Relaxed crystal structures

GaSnF5 (C2/c), relaxed in r2SCAN:
{"group": "C2/c", "cell": {"a": 7.309, "b": 7.459, "c": 7.27, "beta": 98.74}, "sites": [["Ga", "4a", 0, 0, 0], ["Sn", "4e", 0, 0.547, 0.25], ["F", "4e", 0, 0.0852, 0.25], ["F", "8f", 0.082, 0.2308, 0.5953], ["F", "8f", 0.2461, 0.0678, 0.0111]]}

CoGa8Sn7F40 (C2), relaxed in r2SCAN:
{"group": "C2", "cell": {"a": 17.385, "b": 10.636, "c": 10.449, "beta": 124.52}, "sites": [["Co", "2a", 0, 0, 0], ["Ga", "4c", 0.1212, 0.6174, 0.8732], ["Ga", "4c", 0.1235, 0.1149, 0.3717], ["Ga", "4c", 0.1268, 0.6122, 0.3789], ["Ga", "4c", 0.1308, 0.1143, 0.8714], ["Sn", "2a", 0, 0.4013, 0], ["Sn", "2b", 0, 0.3986, 0.5], ["Sn", "2b", 0, 0.8945, 0.5], ["Sn", "4c", 0.2429, 0.832, 0.2453], ["Sn", "4c", 0.2486, 0.3292, 0.2468], ["F", "4c", 0.0029, 0.6828, 0.2562], ["F", "4c", 0.0038, 0.1771, 0.7565], ["F", "4c", 0.0808, 0.9789, 0.2265], ["F", "4c", 0.0858, 0.4749, 0.7459], ["F", "4c", 0.0879, 0.5351, 0.9966], ["F", "4c", 0.0892, 0.471, 0.2493], ["F", "4c", 0.0917, 0.0238, 0.4896], ["F", "4c", 0.0924, 0.9743, 0.7398], ["F", "4c", 0.0944, 0.5299, 0.5023], ["F", "4c", 0.1088, 0.0202, 0.0013], ["F", "4c", 0.1526, 0.1968, 0.2423], ["F", "4c", 0.1572, 0.6995, 0.7537], ["F", "4c", 0.1584, 0.6938, 0.2544], ["F", "4c", 0.1591, 0.202, 0.7474], ["F", "4c", 0.159, 0.7578, 0.0041], ["F", "4c", 0.1605, 0.2549, 0.4989], ["F", "4c", 0.1647, 0.2542, 0.0021], ["F", "4c", 0.1658, 0.7537, 0.5089], ["F", "4c", 0.2445, 0.548, 0.006], ["F", "4c", 0.2473, 0.0447, 0.492]]}

Ga7Sn8MoF40 (P-1), relaxed in r2SCAN:
{"group": "P-1", "cell": {"a": 10.09, "b": 10.127, "c": 10.446, "alpha": 61.97, "beta": 61.9, "gamma": 62.42}, "sites": [["Ga", "1a", 0, 0, 0], ["Ga", "1b", 0, 0, 0.5], ["Ga", "1e", 0.5, 0.5, 0], ["Ga", "2i", 0.247, 0.2526, 0.2505], ["Ga", "2i", 0.2494, 0.2447, 0.7524], ["Sn", "2i", 0.0948, 0.6565, 0.3744], ["Sn", "2i", 0.0953, 0.6567, 0.8755], ["Sn", "2i", 0.4044, 0.848, 0.1186], ["Sn", "2i", 0.4042, 0.8513, 0.6309], ["Mo", "1h", 0.5, 0.5, 0.5], ["F", "2i", 0.0492, 0.8827, 0.3774], ["F", "2i", 0.05, 0.8843, 0.876], ["F", "2i", 0.0674, 0.3494, 0.8825], ["F", "2i", 0.0668, 0.3595, 0.3782], ["F", "2i", 0.1067, 0.82, 0.1279], ["F", "2i", 0.1084, 0.8208, 0.6281], ["F", "2i", 0.131, 0.3028, 0.1264], ["F", "2i", 0.133, 0.2905, 0.63], ["F", "2i", 0.1908, 0.0597, 0.3742], ["F", "2i", 0.1958, 0.052, 0.877], ["F", "2i", 0.2923, 0.4424, 0.6302], ["F", "2i", 0.306, 0.4446, 0.1258], ["F", "2i", 0.3644, 0.2027, 0.3731], ["F", "2i", 0.3689, 0.2017, 0.8707], ["F", "2i", 0.3805, 0.697, 0.3633], ["F", "2i", 0.3916, 0.6843, 0.8753], ["F", "2i", 0.4275, 0.1444, 0.1243], ["F", "2i", 0.4319, 0.1432, 0.6211], ["F", "2i", 0.4502, 0.6254, 0.6317], ["F", "2i", 0.4544, 0.6161, 0.1223]]}

Ga7Sn8OsF40 (P-1), relaxed in r2SCAN:
{"group": "P-1", "cell": {"a": 10.076, "b": 10.098, "c": 10.423, "alpha": 61.89, "beta": 61.87, "gamma": 62.29}, "sites": [["Ga", "1a", 0, 0, 0], ["Ga", "1b", 0, 0, 0.5], ["Ga", "1e", 0.5, 0.5, 0], ["Ga", "2i", 0.2477, 0.2515, 0.2499], ["Ga", "2i", 0.2488, 0.2483, 0.7498], ["Sn", "2i", 0.0965, 0.6547, 0.8753], ["Sn", "2i", 0.0966, 0.6544, 0.3759], ["Sn", "2i", 0.4034, 0.8514, 0.6284], ["Sn", "2i", 0.404, 0.8483, 0.1195], ["Os", "1h", 0.5, 0.5, 0.5], ["F", "2i", 0.0493, 0.8825, 0.3774], ["F", "2i", 0.0518, 0.8831, 0.8759], ["F", "2i", 0.0661, 0.3526, 0.8809], ["F", "2i", 0.0669, 0.3592, 0.3772], ["F", "2i", 0.1083, 0.8201, 0.1277], ["F", "2i", 0.1083, 0.8199, 0.6285], ["F", "2i", 0.1323, 0.3003, 0.1257], ["F", "2i", 0.1325, 0.2899, 0.6288], ["F", "2i", 0.1926, 0.0578, 0.3743], ["F", "2i", 0.1958, 0.0541, 0.8767], ["F", "2i", 0.2889, 0.4465, 0.625], ["F", "2i", 0.3063, 0.444, 0.1248], ["F", "2i", 0.366, 0.2007, 0.3726], ["F", "2i", 0.3695, 0.2062, 0.8673], ["F", "2i", 0.3773, 0.6922, 0.3698], ["F", "2i", 0.3921, 0.6837, 0.8735], ["F", "2i", 0.4296, 0.1429, 0.1228], ["F", "2i", 0.4326, 0.1434, 0.6199], ["F", "2i", 0.4475, 0.6215, 0.6321], ["F", "2i", 0.452, 0.6169, 0.1231]]}

FeGa8Sn7F40 (C2), relaxed in r2SCAN:
{"group": "C2", "cell": {"a": 17.396, "b": 10.652, "c": 10.462, "beta": 124.57}, "sites": [["Fe", "2a", 0, 0, 0], ["Ga", "4c", 0.1212, 0.6208, 0.8734], ["Ga", "4c", 0.1238, 0.1186, 0.3725], ["Ga", "4c", 0.1267, 0.6155, 0.3787], ["Ga", "4c", 0.1309, 0.1185, 0.8709], ["Sn", "2a", 0, 0.4048, 0], ["Sn", "2b", 0, 0.4027, 0.5], ["Sn", "2b", 0, 0.8988, 0.5], ["Sn", "4c", 0.2424, 0.8352, 0.2451], ["Sn", "4c", 0.2487, 0.3319, 0.2471], ["F", "4c", 0.0028, 0.6861, 0.2561], ["F", "4c", 0.0036, 0.1804, 0.7559], ["F", "4c", 0.0812, 0.9817, 0.228], ["F", "4c", 0.086, 0.4787, 0.7459], ["F", "4c", 0.088, 0.5384, 0.9965], ["F", "4c", 0.0891, 0.4744, 0.2494], ["F", "4c", 0.0919, 0.0277, 0.4901], ["F", "4c", 0.0923, 0.9787, 0.7393], ["F", "4c", 0.0945, 0.5334, 0.5023], ["F", "4c", 0.1088, 0.0237, 0.0001], ["F", "4c", 0.1532, 0.1995, 0.2434], ["F", "4c", 0.1572, 0.7029, 0.7539], ["F", "4c", 0.1584, 0.6968, 0.2544], ["F", "4c", 0.1589, 0.2064, 0.747], ["F", "4c", 0.1592, 0.7611, 0.0041], ["F", "4c", 0.1608, 0.2586, 0.4993], ["F", "4c", 0.1646, 0.2576, 0.0021], ["F", "4c", 0.1656, 0.7569, 0.5086], ["F", "4c", 0.2446, 0.5519, 0.0067], ["F", "4c", 0.2474, 0.0482, 0.4925]]}

Ga7Sn8RuF40 (P-1), relaxed in r2SCAN:
{"group": "P-1", "cell": {"a": 10.067, "b": 10.088, "c": 10.42, "alpha": 61.93, "beta": 61.91, "gamma": 62.31}, "sites": [["Ga", "1a", 0, 0, 0], ["Ga", "1b", 0, 0, 0.5], ["Ga", "1e", 0.5, 0.5, 0], ["Ga", "2i", 0.248, 0.2514, 0.2502], ["Ga", "2i", 0.2491, 0.2485, 0.7504], ["Sn", "2i", 0.0967, 0.6543, 0.3754], ["Sn", "2i", 0.0967, 0.6543, 0.8751], ["Sn", "2i", 0.4035, 0.8503, 0.6276], ["Sn", "2i", 0.4041, 0.8482, 0.1199], ["Ru", "1h", 0.5, 0.5, 0.5], ["F", "2i", 0.0494, 0.8824, 0.3773], ["F", "2i", 0.0511, 0.8831, 0.876], ["F", "2i", 0.0663, 0.3532, 0.881], ["F", "2i", 0.0671, 0.3592, 0.3777], ["F", "2i", 0.1084, 0.8196, 0.1277], ["F", "2i", 0.1084, 0.8197, 0.6282], ["F", "2i", 0.1323, 0.2923, 0.6286], ["F", "2i", 0.1322, 0.3004, 0.1262], ["F", "2i", 0.1928, 0.0576, 0.3745], ["F", "2i", 0.1954, 0.0543, 0.8761], ["F", "2i", 0.2919, 0.4456, 0.628], ["F", "2i", 0.3061, 0.4442, 0.1251], ["F", "2i", 0.3661, 0.2009, 0.373], ["F", "2i", 0.3687, 0.2024, 0.8707], ["F", "2i", 0.3827, 0.6911, 0.3683], ["F", "2i", 0.3921, 0.6833, 0.8731], ["F", "2i", 0.4301, 0.1428, 0.123], ["F", "2i", 0.4324, 0.1434, 0.6202], ["F", "2i", 0.4474, 0.6207, 0.6307], ["F", "2i", 0.4524, 0.617, 0.1229]]}

NiGa8Sn7F40 (P1), relaxed in r2SCAN:
{"group": "P1", "cell": {"a": 9.635, "b": 10.289, "c": 10.497, "alpha": 92.46, "beta": 61.8, "gamma": 61.97}, "sites": [["Ga", "1a", 0, 0, 0], ["Ga", "1a", 0.0031, 0.2428, 0.2529], ["Ga", "1a", 0.0013, 0.4905, 0.5078], ["Ga", "1a", -0.0005, 0.7566, 0.7438], ["Ga", "1a", 0.5053, 0.4875, -0.0065], ["Ga", "1a", 0.5115, 0.7383, 0.2352], ["Ga", "1a", 0.5058, -0.0162, 0.4896], ["Ga", "1a", 0.4737, 0.2476, 0.7459], ["Ni", "1a", -0.0466, 0.4565, 0.8634], ["Sn", "1a", -0.0045, 0.5925, 0.1516], ["Sn", "1a", -0.0072, 0.8992, 0.3613], ["Sn", "1a", 0.0018, 0.1058, 0.6453], ["Sn", "1a", 0.5003, 0.8932, 0.852], ["Sn", "1a", 0.5042, 0.0935, 0.1362], ["Sn", "1a", 0.4988, 0.3915, 0.3551], ["Sn", "1a", 0.5047, 0.5969, 0.6392], ["F", "1a", -0.0696, 0.1921, 0.1242], ["F", "1a", 0.0741, 0.8097, 0.8696], ["F", "1a", 0.082, 0.3581, 0.1373], ["F", "1a", 0.9155, 0.6552, 0.8724], ["F", "1a", 0.9316, 0.5946, 0.3818], ["F", "1a", 0.0686, 0.3932, 0.6382], ["F", "1a", 0.763, 0.4224, 0.8707], ["F", "1a", 0.2504, 0.5532, 0.1286], ["F", "1a", 0.2006, 0.4029, 0.8619], ["F", "1a", 0.7703, 0.554, 0.0977], ["F", "1a", -0.0705, 0.6899, 0.6203], ["F", "1a", 0.0702, 0.2969, 0.3862], ["F", "1a", 0.071, 0.8716, 0.6236], ["F", "1a", 0.9202, 0.1313, 0.3726], ["F", "1a", 0.9344, 0.107, 0.8753], ["F", "1a", 0.0671, 0.8935, 0.1229], ["F", "1a", 0.7536, 0.9314, 0.3599], ["F", "1a", 0.2616, 0.029, 0.6207], ["F", "1a", 0.2655, 0.915, 0.3642], ["F", "1a", 0.7285, 0.0754, 0.6197], ["F", "1a", 0.4478, 0.6786, 0.1069], ["F", "1a", 0.5345, 0.312, 0.8789], ["F", "1a", 0.5831, 0.8577, 0.1211], ["F", "1a", 0.4141, 0.1264, 0.8641], ["F", "1a", 0.4341, 0.0896, 0.3684], ["F", "1a", 0.5728, 0.881, 0.6152], ["F", "1a", 0.2474, 0.9486, 0.87], ["F", "1a", 0.7536, 0.0485, 0.1261], ["F", "1a", 0.7524, 0.9385, 0.8698], ["F", "1a", 0.2471, 0.0624, 0.1249], ["F", "1a", 0.4327, 0.1783, 0.6042], ["F", "1a", 0.5847, 0.7869, 0.3635], ["F", "1a", 0.5338, 0.3766, 0.6408], ["F", "1a", 0.4471, 0.6163, 0.3501], ["F", "1a", 0.4399, 0.5971, 0.8716], ["F", "1a", 0.5623, 0.3795, 0.1191], ["F", "1a", 0.2465, 0.439, 0.3729], ["F", "1a", 0.7567, 0.538, 0.6351], ["F", "1a", 0.7563, 0.4237, 0.3823], ["F", "1a", 0.2459, 0.5773, 0.6127]]}

Ga7Sn8WF40 (P-1), relaxed in r2SCAN:
{"group": "P-1", "cell": {"a": 10.09, "b": 10.137, "c": 10.445, "alpha": 61.97, "beta": 61.83, "gamma": 62.25}, "sites": [["Ga", "1a", 0, 0, 0], ["Ga", "1b", 0, 0, 0.5], ["Ga", "1e", 0.5, 0.5, 0], ["Ga", "2i", 0.2468, 0.2525, 0.2502], ["Ga", "2i", 0.2494, 0.2437, 0.7521], ["Sn", "2i", 0.0955, 0.6562, 0.3744], ["Sn", "2i", 0.0958, 0.6568, 0.8756], ["Sn", "2i", 0.4038, 0.8485, 0.1189], ["Sn", "2i", 0.4042, 0.8517, 0.6308], ["W", "1h", 0.5, 0.5, 0.5], ["F", "2i", 0.0488, 0.8826, 0.3776], ["F", "2i", 0.0496, 0.8843, 0.876], ["F", "2i", 0.0665, 0.3597, 0.3781], ["F", "2i", 0.0673, 0.3492, 0.8824], ["F", "2i", 0.1069, 0.8199, 0.1277], ["F", "2i", 0.1091, 0.8205, 0.6279], ["F", "2i", 0.1304, 0.3036, 0.126], ["F", "2i", 0.1328, 0.2891, 0.6301], ["F", "2i", 0.1906, 0.0598, 0.3732], ["F", "2i", 0.1961, 0.0513, 0.8774], ["F", "2i", 0.2922, 0.4412, 0.6276], ["F", "2i", 0.3061, 0.4441, 0.1262], ["F", "2i", 0.3647, 0.2006, 0.3731], ["F", "2i", 0.3694, 0.2028, 0.8691], ["F", "2i", 0.3782, 0.6985, 0.3648], ["F", "2i", 0.3911, 0.6841, 0.8757], ["F", "2i", 0.4273, 0.1444, 0.1235], ["F", "2i", 0.432, 0.1397, 0.6222], ["F", "2i", 0.4541, 0.6167, 0.1222], ["F", "2i", 0.4612, 0.6243, 0.6288]]}
